Relaxed point defects in Hg2Ba13Te13 (I4/mmm)

Each is one defect in a periodic cell, named by the atoms that it adds and removes. Nearby atoms may have rearranged, and its site needn't be the most stable one. Unless it was free, the lattice is the bulk crystal's, which may come from another functional.

One Te vacancy (Ba52Hg8Te51, net moment 1 μB), relaxed in r2SCAN+rVV10:
111
Lattice="-9.8975 0 0 0 -9.8975 0 -2.4744 -2.4744 47.7559" pbc="T T T"
Te -2.474 -7.423 -0.004
Ba -4.949 -4.949 0.001
Ba 0 -4.949 0
Te -7.423 -2.474 -0.004
Te -2.474 -2.474 -0.004
Ba -4.949 0 0
Ba 0 0 0.001
Te -9.895 -9.895 3.503
Te -4.947 -9.895 3.502
Ba -7.421 -7.421 3.507
Ba -2.472 -7.421 3.508
Te -9.895 -4.947 3.502
Te -4.947 -4.947 3.503
Ba -7.421 -2.472 3.508
Ba -2.472 -2.472 3.508
Ba -9.894 -9.894 7.017
Ba -4.945 -9.894 7.014
Te -7.419 -7.419 7.008
Te -2.47 -7.419 7.009
Ba -9.894 -4.945 7.014
Ba -4.945 -4.945 7.016
Te -7.419 -2.47 7.009
Te -2.47 -2.47 7.009
Te -9.892 -9.892 10.522
Te -4.943 -9.892 10.516
Ba -7.418 -7.418 10.519
Ba -2.468 -7.418 10.52
Te -9.892 -4.943 10.516
Te -4.943 -4.943 10.52
Ba -7.418 -2.468 10.52
Ba -2.468 -2.468 10.52
Ba -9.89 -9.89 14.039
Ba -4.941 -9.89 14.028
Te -7.415 -7.415 14.017
Te -2.467 -7.416 14.017
Ba -9.89 -4.941 14.028
Ba -4.941 -4.941 14.035
Te -7.416 -2.467 14.017
Te -2.467 -2.467 14.017
Te -4.94 -9.889 17.537
Ba -7.416 -7.416 17.527
Ba -2.464 -7.416 17.528
Te -9.889 -4.94 17.537
Ba -7.416 -2.464 17.528
Ba -2.463 -2.463 17.528
Te -9.888 -9.888 17.562
Te -4.939 -4.939 17.552
Ba -4.938 -9.887 21.018
Te -7.418 -7.418 20.996
Te -2.457 -7.418 20.997
Ba -9.887 -4.938 21.018
Ba -4.938 -4.938 21.039
Te -7.418 -2.457 20.997
Te -2.456 -2.456 20.999
Ba -9.886 -9.886 21.069
Hg -4.954 -7.448 23.86
Hg -7.448 -4.954 23.86
Hg -2.449 -4.954 23.861
Hg -4.954 -2.449 23.861
Hg -7.418 -9.904 23.962
Hg -2.479 -9.904 23.963
Hg -9.904 -7.418 23.962
Hg -9.904 -2.479 23.963
Ba -7.382 -7.382 26.648
Ba -2.539 -7.382 26.648
Ba -7.382 -2.539 26.648
Ba -2.539 -2.539 26.647
Te -4.961 -9.909 26.847
Te -9.909 -4.961 26.847
Te -4.961 -4.961 26.85
Ba -4.958 -9.907 30.247
Te -7.446 -7.446 30.177
Te -2.469 -7.446 30.176
Ba -9.907 -4.958 30.247
Te -7.446 -2.469 30.176
Te -2.469 -2.469 30.176
Ba -9.906 -9.906 30.27
Ba -4.958 -4.958 30.261
Te -9.905 -9.905 33.715
Te -4.956 -9.905 33.747
Ba -7.429 -7.429 33.719
Ba -2.484 -7.429 33.719
Te -9.905 -4.956 33.747
Te -4.956 -4.956 33.743
Ba -7.429 -2.484 33.719
Ba -2.483 -2.483 33.719
Ba -9.903 -9.903 37.236
Ba -4.954 -9.903 37.243
Te -7.429 -7.429 37.226
Te -2.479 -7.429 37.226
Ba -9.903 -4.954 37.243
Ba -4.954 -4.954 37.244
Te -7.429 -2.479 37.226
Te -2.479 -2.479 37.226
Te -9.901 -9.901 40.736
Te -4.952 -9.901 40.742
Ba -7.427 -7.427 40.742
Ba -2.478 -7.427 40.742
Te -9.901 -4.952 40.742
Te -4.952 -4.952 40.741
Ba -7.427 -2.478 40.742
Ba -2.478 -2.478 40.742
Ba -9.899 -9.899 44.249
Te -7.425 -7.425 44.244
Te -2.476 -7.425 44.244
Te -7.425 -2.476 44.244
Te -2.476 -2.476 44.244
Ba -4.95 -9.899 44.251
Ba -9.899 -4.95 44.251
Ba -4.95 -4.95 44.251
Te -9.897 -9.897 47.751
